Relaxed structures: P-62m Yb3Si5(10-10) on Fm-3m KBr(100)

3 cells of Yb3Si5(10-10) on 4 of KBr(100), with [1-210] along [001]; the film is strained by +4.0% and −4.5% in the plane and −0.6% along its normal. The learned potential PET-MAD placed the film on the substrate, for up to three pairs of terminations. DFT then relaxed up to 6 Å on each side of the interface, with the rest of the substrate held and the rest of the film rigid, and the same atoms of each slab alone.

The interface (24 Br, 24 K, 30 Si and 18 Yb atoms), relaxed in r2SCAN+rVV10:
96
Lattice="4.6282 4.6282 0 -9.2563 9.2563 0 0 0 43.2" pbc="T T F"
K -2.313 2.314 7.001
K 2.315 2.314 7.001
Br 0 4.626 6.985
K -6.941 6.942 7.001
K -2.313 6.942 7.001
Br -4.628 9.254 6.985
Br 0 9.254 6.985
Br -4.628 13.882 6.985
Br 2.309 2.313 10.266
K -4.617 4.636 10.255
K 0.012 4.636 10.255
Br -2.319 6.941 10.266
Br 2.309 6.941 10.266
K -9.245 9.264 10.255
K -4.617 9.264 10.255
Br -2.319 11.569 10.266
Br 0 0 13.536
K -2.314 2.314 13.536
K 2.314 2.314 13.536
Br -4.628 4.628 13.536
Br 0 4.628 13.536
K -6.942 6.942 13.536
K -2.314 6.942 13.536
Br -4.628 9.256 13.536
K 0 0 16.808
Br -2.314 2.314 16.808
Br 2.314 2.314 16.808
K -4.628 4.628 16.808
K 0 4.628 16.808
Br -6.942 6.942 16.808
Br -2.314 6.942 16.808
K -4.628 9.256 16.808
Br -0.125 4.541 20.042
Br -4.61 4.657 20.04
Br -4.726 9.141 20.044
K 2.395 2.406 20.084
K 2.217 6.808 20.138
K -2.289 6.978 20.144
K -2.459 11.483 20.136
Br 0.095 0.105 20.236
K -0.354 4.214 23.214
K -4.555 4.725 23.212
K -5.067 8.923 23.216
Br 2.647 2.674 23.323
Br 1.801 6.599 23.52
Br -2.683 11.081 23.518
Br -2.203 7.071 23.741
K 0.337 0.361 23.968
Yb 0.14 6.417 26.195
Yb -2.872 9.436 26.198
Yb 2.838 2.873 26.274
Si -0.153 3.151 26.326
Si -4.334 4.959 26.348
Si -6.137 9.139 26.325
Si 2.505 5.593 27.869
Si -3.699 11.797 27.87
Si -2.349 6.943 27.981
Si -0.675 8.616 28.137
Si 0.829 3.947 28.233
Si -5.346 10.123 28.234
Yb 0.882 0.918 28.272
Yb -2.207 4.016 28.3
Yb -5.276 7.085 28.302
Yb 3.227 3.263 29.939
Yb 0.125 6.323 29.952
Yb -2.968 9.416 29.953
Si -1.443 1.679 30.073
Si -7.614 7.851 30.073
Si -4.515 4.778 30.172
Si -2.845 6.448 30.313
Si 0.228 3.356 30.474
Si -5.937 9.521 30.474
Yb 0.769 0.808 31.951
Yb -2.316 3.894 31.951
Si 2.118 5.234 31.955
Yb -5.402 6.979 31.951
Si -0.967 8.32 31.955
Si -4.053 11.405 31.955
Si 0.096 3.215 33.8
Si -2.99 6.3 33.8
Si -6.075 9.386 33.8
Si -1.551 1.576 33.905
Si -4.637 4.662 33.905
Si -7.722 7.747 33.905
Yb 3.095 3.131 34.011
Yb 0.01 6.216 34.011
Yb -3.076 9.302 34.011
Yb 0.776 0.814 35.995
Si 0.72 3.846 35.962
Yb -2.309 3.899 35.995
Si 2.343 5.473 35.992
Si -2.365 6.932 35.962
Yb -5.395 6.985 35.995
Si -0.743 8.558 35.992
Si -5.45 10.017 35.962
Si -3.828 11.644 35.992

The strained slab of P-62m Yb3Si5(10-10) alone (30 Si and 18 Yb atoms), relaxed in r2SCAN+rVV10:
48
Lattice="4.6282 4.6282 0 -9.2563 9.2563 0 0 0 24" pbc="T T F"
Si -4.535 4.757 7.112
Si 0.049 3.29 7.231
Si -6.003 9.342 7.232
Yb 0.083 6.313 7.343
Yb -2.98 9.377 7.343
Yb 3.034 3.071 7.39
Si 2.52 5.627 8.958
Si -3.666 11.813 8.959
Si -2.286 7.007 9.11
Si -0.634 8.659 9.135
Yb 0.922 0.96 9.207
Yb -2.187 4.038 9.191
Yb -5.255 7.106 9.191
Si 0.864 3.976 9.267
Si -5.318 10.157 9.267
Yb 3.282 3.319 10.995
Yb 0.173 6.375 10.999
Yb -2.917 9.466 10.999
Si -1.379 1.749 11.115
Si -7.545 7.916 11.115
Si -4.463 4.831 11.164
Si -2.804 6.49 11.404
Si 0.286 3.415 11.499
Si -5.879 9.581 11.499
Yb 0.843 0.883 12.992
Yb -2.243 3.968 12.992
Si 2.192 5.309 12.997
Yb -5.328 7.053 12.992
Si -0.894 8.394 12.997
Si -3.979 11.479 12.997
Si 0.169 3.289 14.841
Si -2.916 6.375 14.841
Si -6.002 9.46 14.841
Si -1.478 1.65 14.946
Si -4.563 4.736 14.946
Si -7.649 7.821 14.946
Yb 3.168 3.205 15.052
Yb 0.083 6.291 15.052
Yb -3.002 9.376 15.052
Yb 0.85 0.888 17.037
Si 0.794 3.921 17.004
Yb -2.236 3.974 17.037
Si 2.416 5.547 17.033
Si -2.291 7.006 17.004
Yb -5.321 7.059 17.037
Si -0.669 8.633 17.033
Si -5.377 10.092 17.004
Si -3.755 11.718 17.033

The interface (24 Br, 24 K, 30 Si and 18 Yb atoms), relaxed in r2SCAN+rVV10:
96
Lattice="4.6282 4.6282 0 -9.2563 9.2563 0 0 0 43.2" pbc="T T F"
K -2.313 2.314 6.733
K 2.315 2.314 6.733
Br 0 4.626 6.716
K -6.941 6.942 6.733
K -2.313 6.942 6.733
Br -4.628 9.254 6.716
Br 0 9.254 6.716
Br -4.628 13.882 6.716
Br 2.309 2.313 9.998
K -4.617 4.636 9.987
K 0.012 4.636 9.987
Br -2.319 6.941 9.998
Br 2.309 6.941 9.998
K -9.245 9.264 9.987
K -4.617 9.264 9.987
Br -2.319 11.569 9.998
Br 0 0 13.268
K -2.314 2.314 13.268
K 2.314 2.314 13.268
Br -4.628 4.628 13.268
Br 0 4.628 13.268
K -6.942 6.942 13.268
K -2.314 6.942 13.268
Br -4.628 9.256 13.268
K 0 0 16.54
Br -2.314 2.314 16.54
Br 2.314 2.314 16.54
K -4.628 4.628 16.54
K 0 4.628 16.54
Br -6.942 6.942 16.54
Br -2.314 6.942 16.54
K -4.628 9.256 16.54
Br -0.009 4.631 19.749
K 2.306 6.945 19.718
K -2.342 11.552 19.804
Br 0.003 0.001 19.889
K 2.3 2.331 19.884
Br -4.638 4.64 19.891
K -2.31 6.939 19.882
Br -4.658 9.238 19.855
Br 2.301 6.945 22.811
K -0.016 4.643 22.964
Br -2.396 11.507 22.978
K -4.706 9.189 23.104
K -0.03 0.057 23.322
K -4.588 4.613 23.335
Br 2.198 2.489 23.445
Br -2.173 6.857 23.44
Yb 1.615 3.047 26.347
Si -1.513 3.18 26.253
Yb -1.646 6.308 26.347
Si 1.441 6.136 26.414
Si -4.713 6.389 26.405
Si -7.566 9.239 26.411
Si -1.656 9.306 26.626
Si -4.648 12.299 26.636
Yb -4.59 9.365 26.892
Yb -0.783 0.847 28.21
Yb -3.851 3.915 28.207
Si -0.801 3.896 28.379
Yb -6.934 7.019 28.369
Si -3.848 6.967 28.518
Si -6.985 10.106 28.522
Si 0.876 5.574 28.674
Si -2.153 8.663 28.9
Si -5.289 11.801 28.91
Si -1.86 2.84 30.248
Yb 1.356 3.019 30.334
Si -4.97 5.864 30.307
Yb -1.678 6.054 30.333
Si -8.092 8.986 30.308
Yb -4.802 9.149 30.405
Si 0.772 5.46 31.987
Si -2.313 8.545 31.987
Si -5.399 11.631 31.987
Si -0.865 3.834 32.198
Yb 3.774 5.39 32.248
Si -3.951 6.92 32.198
Yb 0.688 8.476 32.248
Si -7.036 10.005 32.198
Yb -2.397 11.561 32.248
Yb 1.433 3.045 34.215
Yb -1.653 6.131 34.215
Si 1.376 6.079 34.181
Yb -4.738 9.216 34.215
Si -1.71 9.165 34.181
Si -4.795 12.25 34.181
Si -1.608 3.089 34.311
Si -4.694 6.174 34.311
Si -7.779 9.26 34.311
Yb 3.679 5.291 36.114
Yb 0.593 8.376 36.114
Yb -2.492 11.462 36.114
Si 0.66 5.36 36.229
Si -2.425 8.445 36.229
Si -5.511 11.53 36.229

The strained slab of P-62m Yb3Si5(10-10) alone (30 Si and 18 Yb atoms), relaxed in r2SCAN+rVV10:
48
Lattice="4.6282 4.6282 0 -9.2563 9.2563 0 0 0 23.04" pbc="T T F"
Si -1.485 3.232 6.624
Si -4.57 6.317 6.624
Si -7.656 9.402 6.623
Si 1.496 6.213 6.806
Si -1.59 9.298 6.806
Si -4.675 12.384 6.806
Yb 1.574 3.205 6.894
Yb -1.512 6.291 6.894
Yb -4.597 9.376 6.894
Yb -0.746 0.886 8.557
Yb -3.831 3.971 8.557
Yb -6.917 7.057 8.557
Si -0.775 3.942 8.758
Si -3.86 7.028 8.758
Si -6.946 10.113 8.757
Si 0.906 5.624 9.059
Si -2.179 8.71 9.06
Si -5.264 11.795 9.059
Si -1.849 2.87 10.594
Si -4.935 5.956 10.594
Si -8.02 9.041 10.594
Yb 1.415 3.046 10.654
Yb -1.67 6.132 10.655
Yb -4.756 9.217 10.655
Si 0.815 5.523 12.297
Si -2.27 8.609 12.297
Si -5.356 11.694 12.297
Si -0.822 3.897 12.508
Si -3.908 6.983 12.508
Si -6.993 10.068 12.508
Yb -0.811 0.825 12.558
Yb -3.897 3.911 12.558
Yb -6.982 6.996 12.558
Yb 1.476 3.108 14.526
Si 1.419 6.142 14.492
Yb -1.609 6.194 14.526
Si -1.667 9.228 14.492
Yb -4.695 9.279 14.526
Si -4.752 12.313 14.492
Si -1.565 3.152 14.622
Si -4.651 6.237 14.622
Si -7.736 9.323 14.622
Yb 3.722 5.354 16.425
Yb 0.636 8.44 16.425
Yb -2.449 11.525 16.425
Si 0.703 5.423 16.539
Si -2.382 8.508 16.539
Si -5.468 11.594 16.539
